Relaxed structures: Pnnm In4Te3(010) on F-43m ZnS(110)

2 cells of In4Te3(010) on 6 of ZnS(110), with [001] along [1-1-1]; the film is strained by +4.5% and +2.5% in the plane and −4.2% along its normal. The learned potential PET-MAD placed the film on the substrate, for up to three pairs of terminations. DFT then relaxed up to 6 Å on each side of the interface, with the rest of the substrate held and the rest of the film rigid, and the same atoms of each slab alone.

The interface (48 In, 60 S, 36 Te and 60 Zn atoms), relaxed in r2SCAN+rVV10:
204
Lattice="7.595 5.3705 0 -7.595 10.7409 0 0 0 57.6" pbc="T T F"
S -0.002 4.121 6.555
S 3.796 4.121 6.555
S -3.799 9.491 6.555
S -0.002 9.491 6.555
S 3.796 9.491 6.555
S -0.002 14.861 6.555
Zn -1.902 3.067 7.12
Zn 1.896 3.067 7.12
Zn -5.699 8.438 7.12
Zn -1.902 8.438 7.12
Zn 1.896 8.438 7.12
Zn -1.902 13.809 7.12
Zn 0.002 5.366 8.495
Zn 3.799 5.366 8.495
Zn -3.796 10.737 8.495
Zn 0.002 10.737 8.495
Zn 3.799 10.737 8.495
Zn 0.002 16.107 8.495
S 1.9 1.343 8.597
S -1.898 6.714 8.597
S 1.9 6.714 8.597
S 5.697 6.714 8.597
S -1.898 12.084 8.597
S 1.9 12.084 8.597
Zn -1.898 2.696 10.503
Zn 1.9 2.696 10.503
S 0.001 4.047 10.454
S 3.799 4.047 10.454
Zn -5.695 8.066 10.503
Zn -1.898 8.066 10.503
Zn 1.9 8.066 10.503
S -3.796 9.418 10.454
S 0.001 9.418 10.454
S 3.799 9.418 10.454
Zn -1.898 13.437 10.503
S 0.001 14.788 10.454
Zn 0 0 12.373
S 1.899 1.343 12.373
Zn -3.797 5.37 12.373
Zn 0 5.37 12.373
Zn 3.797 5.37 12.373
S -1.899 6.713 12.373
S 1.899 6.713 12.373
S 5.696 6.713 12.373
Zn -3.797 10.741 12.373
Zn 0 10.741 12.373
S -1.899 12.084 12.373
S 1.899 12.084 12.373
Zn -1.899 2.685 14.272
Zn 1.899 2.685 14.272
S 0 4.028 14.272
S 3.797 4.028 14.272
Zn -5.696 8.056 14.272
Zn -1.899 8.056 14.272
Zn 1.899 8.056 14.272
S -3.797 9.398 14.272
S 0 9.398 14.272
S 3.798 9.398 14.272
Zn -1.899 13.426 14.272
S 0 14.769 14.272
Zn 0 0 16.171
S 1.899 1.343 16.171
Zn -3.797 5.37 16.171
Zn 0 5.37 16.171
Zn 3.797 5.37 16.171
S -1.899 6.713 16.171
S 1.899 6.713 16.171
S 5.696 6.713 16.171
Zn -3.797 10.741 16.171
Zn 0 10.741 16.171
S -1.899 12.084 16.171
S 1.899 12.084 16.171
Zn -1.899 2.685 18.07
Zn 1.899 2.685 18.07
S 0 4.028 18.07
S 3.797 4.028 18.07
Zn -5.696 8.056 18.07
Zn -1.899 8.056 18.07
Zn 1.899 8.056 18.07
S -3.797 9.398 18.07
S 0 9.398 18.07
S 3.798 9.398 18.07
Zn -1.899 13.426 18.07
S 0 14.769 18.07
Zn -3.781 5.378 19.948
Zn 0.001 5.387 19.943
Zn 3.785 5.396 19.938
Zn 7.576 5.383 19.939
S 1.894 12.064 19.938
S 1.893 1.347 19.975
S -1.889 6.738 20
S 1.892 6.749 20.005
S 5.688 6.741 19.997
Zn 0 10.71 20.002
Zn -3.792 10.752 19.954
S -1.892 12.079 19.956
S 0.008 4.016 21.848
S 3.79 4.035 21.847
Zn -5.687 8.053 21.822
S -3.787 9.376 21.814
S -0.033 14.733 21.822
Zn 1.913 2.674 21.903
S 3.799 9.401 21.866
Zn -1.941 13.383 21.879
Zn -1.876 8.056 21.977
Zn 1.879 8.067 21.981
Zn 5.692 8.058 21.963
S 0.004 9.432 21.957
Zn -0.062 0.322 23.307
Zn 0.021 5.729 23.335
Zn 3.788 5.746 23.34
Zn -3.767 5.779 23.324
Zn -3.888 10.707 23.679
Zn 0.048 10.967 23.73
S -2.005 12.051 23.747
S 1.875 1.364 23.813
S 1.935 12.257 23.766
S -1.861 6.793 23.927
S 1.904 6.801 23.928
S 5.688 6.8 23.92
Te -4.088 9.316 26.068
In -1.364 13.473 26.071
Te 0.326 10.778 26.474
In 1.603 1.205 26.81
In 2.034 12.79 27.769
In -2.024 10.006 27.888
Te -3.327 12.403 28.766
Te 0.399 14.933 28.809
In 2.965 11.533 30.126
In -1.002 8.744 30.154
Te 2.043 4.641 30.468
Te 5.838 7.31 30.467
In -5.253 10.916 30.577
In -1.418 13.589 30.668
Te 0.193 11.278 31.301
Te -3.689 8.667 31.486
In 0.522 6.762 31.56
In 4.33 9.439 31.56
In 0.874 2.274 31.82
In 4.673 4.94 31.843
Te -1.5 5.598 33.348
Te 2.297 8.284 33.348
Te -3.373 12.288 33.603
Te 0.424 14.973 33.603
In -1.527 9.714 33.744
In 2.271 12.4 33.744
In 0.075 3.343 34.295
In 3.873 6.028 34.295
In -5.313 11.013 35.315
In -1.515 13.698 35.315
In 0.086 7.331 35.847
In 3.883 10.016 35.847
Te 1.936 4.752 36.002
Te 5.733 7.437 36.002
Te -3.732 8.76 36.266
Te 0.066 11.445 36.266
In 1.369 1.562 37.618
In 5.166 4.247 37.618
In -1.928 10.229 38.055
In 1.87 12.914 38.055
Te -1.603 5.754 38.216
Te 2.194 8.439 38.216
Te -3.499 12.468 38.949
Te 0.299 15.153 38.949
In -0.034 3.514 39.112
In 3.764 6.199 39.112
In -0.54 8.263 39.55
In 3.257 10.949 39.55
Te 1.96 4.735 40.9
Te 5.758 7.42 40.9
Te -3.763 8.786 41.164
Te 0.034 11.472 41.164
In -5.608 11.366 41.322
In -1.811 14.051 41.322
In 0.387 6.993 41.855
In 4.184 9.678 41.855
In -1.826 10.062 42.872
In 1.971 12.748 42.872
In 0.375 3 43.408
In 4.173 5.685 43.408
Te -1.47 5.579 43.566
Te 2.328 8.264 43.566
Te -3.405 12.311 43.827
Te 0.393 14.996 43.827
In -1.03 8.97 45.315
In 2.767 11.655 45.315
In -5.16 10.769 45.623
In -1.363 13.454 45.623
Te 2.09 4.563 45.745
Te 5.888 7.248 45.745
In 0.47 6.847 46.454
In 4.267 9.532 46.454
Te -3.628 8.614 46.695
Te 0.17 11.299 46.695
In 1.002 2.07 47.036
In 4.799 4.755 47.036
Te -1.456 5.548 48.362
Te 2.341 8.233 48.362
In 0.128 3.308 49.382
In 3.925 5.993 49.382
In 0.22 7.209 50.636
In 4.018 9.894 50.636
Te 2.009 4.677 51.058
Te 5.806 7.362 51.058

The strained slab of Pnnm In4Te3(010) alone (48 In and 36 Te atoms), relaxed in r2SCAN+rVV10:
84
Lattice="7.595 5.3705 0 -7.595 10.7409 0 0 0 38.4" pbc="T T F"
Te -3.732 8.756 6.727
Te 0.066 11.441 6.727
In -5.501 11.253 7.089
In -1.703 13.938 7.088
In -1.814 10.071 8.406
In 1.983 12.757 8.406
Te -3.4 12.314 9.397
Te 0.397 15 9.397
In -0.93 8.825 10.743
In 2.867 11.511 10.743
Te 2.01 4.652 11.099
Te 5.807 7.339 11.099
In -5.26 10.918 11.283
In -1.463 13.604 11.283
Te -3.653 8.65 12.02
Te 0.144 11.335 12.02
In 0.494 6.792 12.183
In 4.291 9.479 12.183
In 0.832 2.293 12.456
In 4.629 4.979 12.455
Te -1.531 5.631 13.972
Te 2.267 8.316 13.972
Te -3.404 12.321 14.227
Te 0.394 15.006 14.227
In -1.557 9.747 14.369
In 2.241 12.432 14.369
In 0.045 3.375 14.919
In 3.843 6.06 14.919
In -5.343 11.045 15.94
In -1.546 13.731 15.94
In 0.056 7.363 16.471
In 3.853 10.048 16.471
Te 1.906 4.784 16.626
Te 5.703 7.469 16.626
Te -3.762 8.792 16.89
Te 0.035 11.477 16.89
In 1.339 1.594 18.242
In 5.136 4.279 18.242
In -1.958 10.261 18.68
In 1.839 12.947 18.68
Te -1.634 5.787 18.841
Te 2.164 8.472 18.841
Te -3.529 12.501 19.574
Te 0.269 15.186 19.574
In -0.064 3.546 19.737
In 3.733 6.232 19.737
In -0.571 8.296 20.174
In 3.227 10.981 20.174
Te 1.93 4.768 21.524
Te 5.727 7.453 21.524
Te -3.793 8.819 21.788
Te 0.004 11.504 21.788
In -5.638 11.398 21.946
In -1.841 14.083 21.946
In 0.357 7.026 22.479
In 4.154 9.711 22.479
In -1.857 10.095 23.497
In 1.941 12.78 23.497
In 0.345 3.033 24.033
In 4.143 5.718 24.033
Te -1.5 5.611 24.19
Te 2.298 8.296 24.19
Te -3.435 12.343 24.452
Te 0.362 15.028 24.452
In -1.061 9.002 25.939
In 2.737 11.687 25.939
In -5.19 10.802 26.248
In -1.393 13.487 26.248
Te 2.06 4.596 26.369
Te 5.857 7.281 26.369
In 0.439 6.879 27.079
In 4.237 9.565 27.079
Te -3.658 8.646 27.319
Te 0.139 11.331 27.319
In 0.971 2.103 27.661
In 4.769 4.788 27.661
Te -1.487 5.58 28.986
Te 2.311 8.265 28.986
In 0.098 3.34 30.006
In 3.895 6.026 30.006
In 0.19 7.241 31.261
In 3.987 9.926 31.261
Te 1.978 4.71 31.682
Te 5.776 7.395 31.682
